Relaxed structures: Fm-3m CaS(100) on Pnma Ca2Ge(001)

7 cells of CaS(100) on 3 of Ca2Ge(001), with [01-3] along [1-10]; the film is strained by +1.4% and −3.9% in the plane and +0.6% along its normal. The learned potential PET-MAD placed the film on the substrate, for up to three pairs of terminations. DFT then relaxed up to 6 Å on each side of the interface, with the rest of the substrate held and the rest of the film rigid, and the same atoms of each slab alone.

The interface (109 Ca, 30 Ge and 49 S atoms), relaxed in r2SCAN+rVV10:
188
Lattice="4.8228 7.6155 0 -9.6456 7.6155 0 0 0 53.76" pbc="T T F"
Ca -1.206 3.532 6.618
Ca -6.029 11.148 6.618
Ca -1.206 11.148 6.618
Ge 1.203 1.95 7.276
Ca -3.626 6.615 7.276
Ca 1.197 6.615 7.276
Ge -3.62 9.566 7.276
Ge 1.203 9.566 7.276
Ca -3.626 14.23 7.276
Ca -1.208 1.082 8.778
Ca -6.031 8.698 8.778
Ca -1.208 8.698 8.778
Ge -6.037 5.694 8.901
Ge -1.214 5.694 8.901
Ge -6.037 13.31 8.901
Ca -3.619 3.701 9.668
Ca 1.204 3.701 9.668
Ca -3.619 11.317 9.668
Ca -8.437 7.516 10.947
Ca -3.615 7.516 10.947
Ca 1.208 7.516 10.947
Ge -1.206 1.931 11.626
Ge -6.029 9.546 11.626
Ge -1.206 9.546 11.626
Ca -6.029 4.983 11.867
Ca -1.206 4.983 11.867
Ca -6.029 12.598 11.867
Ca 1.206 2.633 13.24
Ca -3.617 10.248 13.24
Ca 1.206 10.248 13.24
Ge -3.617 5.685 13.481
Ge 1.206 5.685 13.481
Ge -3.617 13.3 13.481
Ca -6.029 7.756 14.158
Ca -1.206 7.756 14.158
Ca 3.617 7.756 14.158
Ca -1.206 3.948 15.448
Ca -6.029 11.564 15.448
Ca -1.206 11.564 15.448
Ge -8.44 9.493 16.125
Ge -3.617 9.493 16.125
Ge 1.206 9.493 16.125
Ca -3.617 6.44 16.366
Ca 1.206 6.44 16.366
Ca -3.617 14.056 16.366
Ca -1.206 1.175 17.74
Ca -6.029 8.79 17.74
Ca -1.206 8.79 17.74
Ge -6.029 5.738 17.98
Ge -1.206 5.738 17.98
Ge 3.617 5.738 17.98
Ca -3.617 3.667 18.658
Ca 1.206 3.667 18.658
Ca -3.617 11.283 18.658
Ca -8.44 7.475 19.948
Ca -3.617 7.475 19.948
Ca 1.206 7.475 19.948
Ge -1.206 1.931 20.625
Ge -6.029 9.546 20.625
Ge -1.206 9.546 20.625
Ca -6.029 4.983 20.866
Ca -1.206 4.983 20.866
Ca -6.029 12.598 20.866
Ca 1.206 2.633 22.239
Ca -3.617 10.248 22.239
Ca 1.206 10.248 22.239
Ge -3.617 5.685 22.48
Ge 1.206 5.685 22.48
Ge -3.617 13.3 22.48
Ca -6.022 7.734 23.115
Ca -1.215 7.709 23.172
Ca 3.631 7.754 23.168
Ca -1.174 3.908 24.435
Ca -6.045 11.534 24.372
Ca -1.194 11.529 24.454
Ge 1.171 1.901 25.166
Ge -3.632 9.535 25.184
Ge 1.264 9.497 25.183
Ca 1.225 6.573 25.31
Ca -3.576 14.143 25.299
Ca -3.657 6.584 25.354
Ge -1.205 5.74 26.762
Ge -6.012 13.221 26.774
Ge -6.037 5.655 26.913
Ca -1.213 8.707 26.913
Ca -6.104 8.799 26.854
Ca -1.073 0.901 26.982
Ca -3.443 3.934 27.285
Ca -3.582 11.65 27.342
Ca 1.251 4.107 27.424
S -6.872 9.876 29.606
Ca -1.947 6.093 29.79
Ca -7.483 7.067 29.791
S -1.325 8.88 29.837
S 4.182 7.833 29.949
Ca -6.112 12.72 29.869
S -2.777 3.314 29.952
Ca 1.385 8.176 30.013
S 0.786 5.429 30.09
Ca -0.707 11.657 30.058
S -3.461 11.984 30.106
S -4.701 6.675 30.177
Ca -4.099 9.278 30.177
Ca -0.013 2.812 30.261
Ca -2.742 3.384 32.848
S -1.996 6.08 32.828
S -7.539 7.186 32.793
Ca 4.181 7.688 32.833
S 1.419 8.262 32.828
Ca -1.332 8.788 32.829
Ca -6.843 9.884 32.839
S -6.158 12.596 32.827
S 0.04 2.803 32.927
Ca 0.74 5.54 32.875
Ca -4.767 6.619 32.889
S -4.095 9.359 32.904
S -0.663 11.51 32.871
Ca -3.414 12.088 32.89
Ca 0.043 2.817 35.705
S -2.713 3.361 35.705
S 0.732 5.536 35.705
Ca -2.024 6.08 35.705
S -4.78 6.624 35.705
Ca -7.535 7.168 35.705
S 4.177 7.712 35.705
Ca 1.421 8.256 35.705
S -1.335 8.8 35.705
Ca -4.09 9.344 35.705
S -6.846 9.888 35.705
Ca -0.646 11.52 35.705
S -3.402 12.064 35.705
Ca -6.157 12.608 35.705
S 0.043 2.817 38.565
Ca -2.713 3.361 38.565
Ca 0.732 5.536 38.565
S -2.024 6.08 38.565
Ca -4.78 6.624 38.565
S -7.535 7.168 38.565
Ca 4.177 7.712 38.565
S 1.421 8.256 38.565
Ca -1.335 8.8 38.565
S -4.09 9.344 38.565
Ca -6.846 9.888 38.565
S -0.646 11.52 38.565
Ca -3.402 12.064 38.565
S -6.157 12.608 38.565
Ca 0.043 2.817 41.425
S -2.713 3.361 41.425
S 0.732 5.536 41.425
Ca -2.024 6.08 41.425
S -4.78 6.624 41.425
Ca -7.535 7.168 41.425
S 4.177 7.712 41.425
Ca 1.421 8.256 41.425
S -1.335 8.8 41.425
Ca -4.09 9.344 41.425
S -6.846 9.888 41.425
Ca -0.646 11.52 41.425
S -3.402 12.064 41.425
Ca -6.157 12.608 41.425
S 0.044 2.815 44.256
Ca -2.71 3.359 44.291
Ca 0.735 5.535 44.291
S -2.022 6.079 44.256
Ca -4.777 6.623 44.291
S -7.534 7.167 44.256
Ca 4.18 7.71 44.291
S 1.422 8.255 44.256
Ca -1.332 8.798 44.291
S -4.089 9.343 44.256
Ca -6.844 9.886 44.291
S -0.645 11.519 44.256
Ca -3.399 12.062 44.291
S -6.156 12.607 44.256
Ca 0.048 2.813 47.06
S -2.708 3.358 47.144
S 0.737 5.534 47.144
Ca -2.019 6.077 47.06
S -4.775 6.622 47.144
Ca -7.53 7.165 47.06
S 4.182 7.71 47.144
Ca 1.426 8.253 47.06
S -1.33 8.798 47.144
Ca -4.086 9.341 47.06
S -6.842 9.886 47.144
Ca -0.641 11.516 47.06
S -3.397 12.061 47.144
Ca -6.152 12.604 47.06

The strained slab of Fm-3m CaS(100) alone (49 Ca and 49 S atoms), relaxed in r2SCAN+rVV10:
98
Lattice="4.8228 7.6155 0 -9.6456 7.6155 0 0 0 30.24" pbc="T T F"
S -2.709 3.356 6.539
S 0.736 5.532 6.539
S -4.776 6.62 6.539
S 4.181 7.708 6.539
S -1.331 8.796 6.539
S -6.843 9.884 6.539
S -3.398 12.059 6.539
Ca 0.047 2.812 6.634
Ca -2.02 6.076 6.634
Ca -7.531 7.164 6.634
Ca 1.425 8.252 6.634
Ca -4.087 9.34 6.634
Ca -0.642 11.515 6.634
Ca -6.153 12.603 6.634
S 0.046 2.813 9.422
Ca -2.71 3.357 9.4
Ca 0.735 5.533 9.4
S -2.021 6.077 9.422
Ca -4.777 6.621 9.4
S -7.533 7.165 9.422
Ca 4.18 7.709 9.4
S 1.424 8.253 9.422
Ca -1.332 8.797 9.4
S -4.088 9.341 9.422
Ca -6.844 9.885 9.4
S -0.643 11.516 9.422
Ca -3.399 12.06 9.4
S -6.155 12.604 9.422
Ca 0.045 2.815 12.26
S -2.711 3.358 12.26
S 0.734 5.534 12.26
Ca -2.022 6.078 12.26
S -4.778 6.622 12.26
Ca -7.534 7.166 12.26
S 4.178 7.71 12.26
Ca 1.423 8.254 12.26
S -1.333 8.798 12.26
Ca -4.089 9.342 12.26
S -6.845 9.886 12.26
Ca -0.644 11.518 12.26
S -3.4 12.062 12.26
Ca -6.156 12.606 12.26
S 0.045 2.815 15.12
Ca -2.711 3.358 15.12
Ca 0.734 5.534 15.12
S -2.022 6.078 15.12
Ca -4.778 6.622 15.12
S -7.534 7.166 15.12
Ca 4.178 7.71 15.12
S 1.423 8.254 15.12
Ca -1.333 8.798 15.12
S -4.089 9.342 15.12
Ca -6.845 9.886 15.12
S -0.644 11.518 15.12
Ca -3.4 12.062 15.12
S -6.156 12.606 15.12
Ca 0.045 2.815 17.98
S -2.711 3.358 17.98
S 0.734 5.534 17.98
Ca -2.022 6.078 17.98
S -4.778 6.622 17.98
Ca -7.534 7.166 17.98
S 4.178 7.71 17.98
Ca 1.423 8.254 17.98
S -1.333 8.798 17.98
Ca -4.089 9.342 17.98
S -6.845 9.886 17.98
Ca -0.644 11.518 17.98
S -3.4 12.062 17.98
Ca -6.156 12.606 17.98
S 0.046 2.813 20.811
Ca -2.709 3.357 20.847
Ca 0.736 5.533 20.847
S -2.021 6.077 20.811
Ca -4.776 6.621 20.847
S -7.533 7.165 20.811
Ca 4.181 7.708 20.847
S 1.424 8.253 20.811
Ca -1.331 8.796 20.847
S -4.088 9.341 20.811
Ca -6.843 9.884 20.847
S -0.643 11.517 20.811
Ca -3.398 12.06 20.847
S -6.155 12.604 20.811
Ca 0.05 2.811 23.616
Ca -2.017 6.075 23.616
Ca -7.529 7.163 23.616
Ca 1.427 8.251 23.616
Ca -4.084 9.338 23.616
Ca -0.639 11.514 23.616
Ca -6.151 12.602 23.616
S -2.707 3.356 23.7
S 0.738 5.532 23.7
S -4.774 6.62 23.7
S 4.183 7.708 23.7
S -1.329 8.796 23.7
S -6.84 9.883 23.7
S -3.396 12.059 23.7
